Relaxed structures: R-3 NiTiO3(0001) on P-3m1 BaMg2P2(0001)

3 cells of NiTiO3(0001) on 4 of BaMg2P2(0001), with [1-100] along [11-20]; the film is strained by +0.1% and +0.1% in the plane and +0.3% along its normal. The learned potential PET-MAD placed the film on the substrate, for up to three pairs of terminations. DFT then relaxed up to 6 Å on each side of the interface, with the rest of the substrate held and the rest of the film rigid, and the same atoms of each slab alone.

The interface (12 Ba, 24 Mg, 24 Ni, 72 O, 24 P and 24 Ti atoms), relaxed in r2SCAN+rVV10:
180
Lattice="8.7 0 0 -4.35 7.5345 0 0 0 53.76" pbc="T T F"
Mg 2.169 1.257 7.233
Mg 6.519 1.257 7.233
Mg -0.006 5.025 7.233
Mg 4.344 5.025 7.233
P -0.004 2.511 7.785
P 4.346 2.511 7.785
P -2.179 6.279 7.785
P 2.171 6.279 7.785
Ba 0.001 0.003 9.966
Ba 4.351 0.003 9.966
Ba -2.174 3.77 9.966
Ba 2.176 3.77 9.966
P 2.175 1.256 12.051
P 6.525 1.256 12.051
P 0 5.023 12.051
P 4.35 5.023 12.051
Mg 0 2.511 12.81
Mg 4.35 2.511 12.81
Mg -2.175 6.279 12.81
Mg 2.175 6.279 12.81
Mg 2.175 1.256 14.668
Mg 6.525 1.256 14.668
Mg 0 5.023 14.668
Mg 4.35 5.023 14.668
P 0 2.511 15.427
P 4.35 2.511 15.427
P -2.175 6.279 15.427
P 2.175 6.279 15.427
Ba 0 0 17.528
Ba 4.35 0 17.528
Ba -2.175 3.767 17.528
Ba 2.175 3.767 17.528
P 2.175 1.256 19.63
P 6.525 1.256 19.63
P 0 5.023 19.63
P 4.35 5.023 19.63
Mg 0 2.511 20.389
Mg 4.35 2.511 20.389
Mg -2.175 6.279 20.389
Mg 2.175 6.279 20.389
Mg 2.175 1.256 22.246
Mg 6.525 1.256 22.246
Mg 0 5.023 22.246
Mg 4.35 5.023 22.246
P 0 2.511 23.005
P 4.35 2.511 23.005
P -2.175 6.279 23.005
P 2.175 6.279 23.005
Ba 4.382 0.008 25.117
Ba 2.099 3.747 25.09
Ba -2.198 3.812 25.076
Ba 4.343 7.445 25.28
P 2.232 1.147 27.103
P 4.128 4.807 27.25
P 6.65 1.515 27.332
P -0.197 5.199 27.254
Mg 0.429 2.719 28.051
Mg 4.212 2.253 28.187
Mg -2.449 4.473 28.608
Mg 1.535 6.784 28.577
Ni -1.435 7.153 28.811
Ni 3.104 4.543 29.191
Ni 7.142 1.778 29.616
O 4.565 0.392 29.817
O 0.13 2.783 30.027
O 5.696 2.986 30.015
O 1.515 0.361 30.092
O 2.991 2.692 30.067
O 1.485 5.394 30.134
O 2.93 7.463 30.087
O -1.471 5.239 30.157
O 4.597 5.263 30.235
Ti 0.016 4.501 30.9
Ti 4.558 6.976 30.918
Ti 4.393 1.855 30.98
Ti 1.54 1.961 31.335
Ti 5.821 4.446 31.536
Ti 1.647 6.853 31.525
O 0.165 0.984 32.243
O 5.776 1.072 32.232
O 3.059 1.197 32.258
O 1.382 3.589 32.259
O -1.283 3.701 32.275
O 0.152 5.98 32.29
O 4.507 3.426 32.365
O -2.957 6.13 32.361
O 3.08 6.214 32.398
Ni 7.357 1.915 33.232
Ni -1.355 6.944 33.242
Ni 2.974 4.398 33.253
Ni 4.447 1.905 33.731
Ni 0.093 4.411 33.691
Ni 4.447 6.948 33.734
O 4.368 0.055 34.636
O 1.736 0.259 34.634
O 7.224 0.39 34.636
O 0.018 2.566 34.636
O 6.087 2.771 34.634
O 2.874 2.902 34.636
O 4.368 5.078 34.636
O 1.736 5.282 34.634
O -1.476 5.413 34.636
Ti 1.543 1.909 35.471
Ti 5.893 4.42 35.471
Ti 1.543 6.931 35.471
Ti 7.343 1.908 36.053
Ti 2.993 4.42 36.053
Ti -1.357 6.931 36.053
O 6.012 0.916 36.889
O 2.797 1.047 36.888
O 0.169 1.252 36.888
O 1.662 3.428 36.889
O -1.553 3.558 36.888
O 4.519 3.763 36.888
O -2.688 5.939 36.889
O 2.797 6.07 36.888
O 0.169 6.275 36.888
Ni 4.442 1.909 37.791
Ni 0.092 4.42 37.791
Ni 4.442 6.932 37.791
Ni 1.542 1.909 38.299
Ni 5.892 4.42 38.299
Ni 1.542 6.932 38.299
O 1.468 0.055 39.202
O 7.537 0.259 39.2
O 4.324 0.39 39.202
O 5.818 2.566 39.202
O 3.186 2.771 39.2
O -0.026 2.902 39.202
O 1.468 5.078 39.202
O -1.164 5.282 39.2
O 4.324 5.413 39.202
Ti 7.343 1.909 40.037
Ti 2.993 4.42 40.037
Ti -1.357 6.931 40.037
Ti 4.443 1.908 40.619
Ti 0.092 4.42 40.619
Ti 4.443 6.931 40.619
O 3.112 0.916 41.455
O -0.103 1.047 41.454
O 5.969 1.252 41.454
O -1.238 3.428 41.455
O 4.247 3.558 41.454
O 1.619 3.763 41.454
O 3.112 5.939 41.455
O -0.103 6.07 41.454
O -2.731 6.275 41.454
Ni 1.541 1.909 42.366
Ni 5.891 4.421 42.366
Ni 1.541 6.932 42.366
Ni 7.342 1.909 42.921
Ni 2.992 4.421 42.921
Ni -1.358 6.932 42.921
O 7.28 0.112 43.866
O 4.582 0.24 43.864
O 1.469 0.35 43.866
O 2.93 2.623 43.866
O 0.232 2.752 43.864
O 5.819 2.862 43.866
O -1.42 5.135 43.866
O 4.582 5.263 43.864
O 1.469 5.373 43.866
Ti 4.443 1.908 44.733
Ti 0.093 4.419 44.733
Ti 4.443 6.931 44.733
Ti 1.543 1.908 45.239
Ti 5.893 4.419 45.239
Ti 1.543 6.931 45.239
O 0.224 0.938 46.07
O 5.711 1.025 46.071
O 3.044 1.25 46.069
O 4.574 3.45 46.07
O 1.361 3.536 46.071
O -1.306 3.762 46.069
O -2.989 6.048 46.071
O 0.224 5.961 46.07
O 3.044 6.274 46.069
Ni 7.342 1.908 46.428
Ni 2.992 4.42 46.428
Ni -1.358 6.931 46.428

The strained slab of R-3 NiTiO3(0001) alone (24 Ni, 72 O and 24 Ti atoms), relaxed in r2SCAN+rVV10:
120
Lattice="8.7 0 0 -4.35 7.5345 0 0 0 30.24" pbc="T T F"
Ni 7.314 1.912 6.719
Ni 2.964 4.423 6.719
Ni -1.386 6.935 6.719
O 7.261 0.123 7.176
O 4.539 0.248 7.176
O 1.442 0.341 7.176
O 2.911 2.635 7.176
O 0.19 2.76 7.176
O 5.792 2.852 7.176
O -1.439 5.146 7.176
O 4.539 5.271 7.176
O 1.442 5.364 7.176
Ti 4.415 1.912 7.99
Ti 0.064 4.423 7.99
Ti 4.414 6.935 7.99
Ti 1.515 1.912 8.506
Ti 5.864 4.424 8.506
Ti 1.514 6.935 8.506
O 0.135 0.952 9.364
O 5.724 1.075 9.364
O 3.036 1.197 9.365
O 4.485 3.464 9.364
O 1.374 3.587 9.364
O -1.315 3.708 9.364
O 0.135 5.975 9.364
O -2.976 6.098 9.364
O 3.036 6.22 9.364
Ni 7.315 1.912 10.313
Ni 2.965 4.424 10.313
Ni -1.385 6.935 10.313
Ni 4.415 1.912 10.779
Ni 0.065 4.423 10.779
Ni 4.415 6.935 10.779
O 4.341 0.058 11.713
O 1.709 0.262 11.711
O 7.197 0.393 11.713
O -0.009 2.57 11.713
O 6.06 2.774 11.711
O 2.848 2.905 11.713
O 4.341 5.081 11.713
O 1.709 5.285 11.711
O -1.502 5.416 11.713
Ti 1.516 1.912 12.547
Ti 5.866 4.423 12.547
Ti 1.516 6.935 12.547
Ti 7.316 1.911 13.13
Ti 2.966 4.423 13.13
Ti -1.385 6.934 13.13
O 5.985 0.92 13.966
O 2.77 1.05 13.965
O 0.142 1.255 13.965
O 1.635 3.431 13.966
O -1.58 3.562 13.965
O 4.492 3.767 13.965
O -2.715 5.943 13.966
O 2.77 6.073 13.965
O 0.142 6.278 13.965
Ni 4.415 1.912 14.868
Ni 0.065 4.423 14.868
Ni 4.415 6.935 14.868
Ni 1.515 1.912 15.375
Ni 5.865 4.423 15.375
Ni 1.515 6.935 15.375
O 1.441 0.058 16.279
O 7.51 0.262 16.276
O 4.298 0.393 16.279
O 5.791 2.57 16.279
O 3.159 2.774 16.276
O -0.053 2.905 16.279
O 1.441 5.081 16.279
O -1.191 5.285 16.276
O 4.298 5.416 16.279
Ti 7.316 1.912 17.113
Ti 2.966 4.423 17.113
Ti -1.384 6.935 17.113
Ti 4.416 1.911 17.696
Ti 0.065 4.423 17.696
Ti 4.416 6.934 17.696
O 3.085 0.92 18.532
O -0.13 1.05 18.53
O 5.942 1.255 18.531
O -1.265 3.431 18.532
O 4.22 3.562 18.53
O 1.592 3.767 18.531
O 3.085 5.943 18.532
O -0.13 6.073 18.53
O -2.758 6.278 18.531
Ni 1.514 1.913 19.442
Ni 5.864 4.424 19.442
Ni 1.514 6.936 19.442
Ni 7.315 1.912 19.998
Ni 2.965 4.424 19.998
Ni -1.385 6.935 19.998
O 7.253 0.115 20.943
O 4.555 0.244 20.94
O 1.442 0.354 20.943
O 2.903 2.626 20.943
O 0.205 2.755 20.94
O 5.792 2.865 20.943
O -1.446 5.138 20.943
O 4.555 5.267 20.94
O 1.442 5.377 20.943
Ti 4.416 1.911 21.81
Ti 0.066 4.422 21.81
Ti 4.416 6.934 21.81
Ti 1.516 1.911 22.315
Ti 5.866 4.422 22.315
Ti 1.516 6.934 22.315
O 0.197 0.941 23.147
O 5.684 1.028 23.148
O 3.017 1.254 23.146
O 1.334 3.539 23.148
O 4.547 3.453 23.147
O -1.333 3.765 23.146
O 0.197 5.964 23.147
O -3.016 6.051 23.148
O 3.017 6.277 23.146
Ni 7.315 1.911 23.504
Ni 2.965 4.423 23.504
Ni -1.385 6.934 23.504
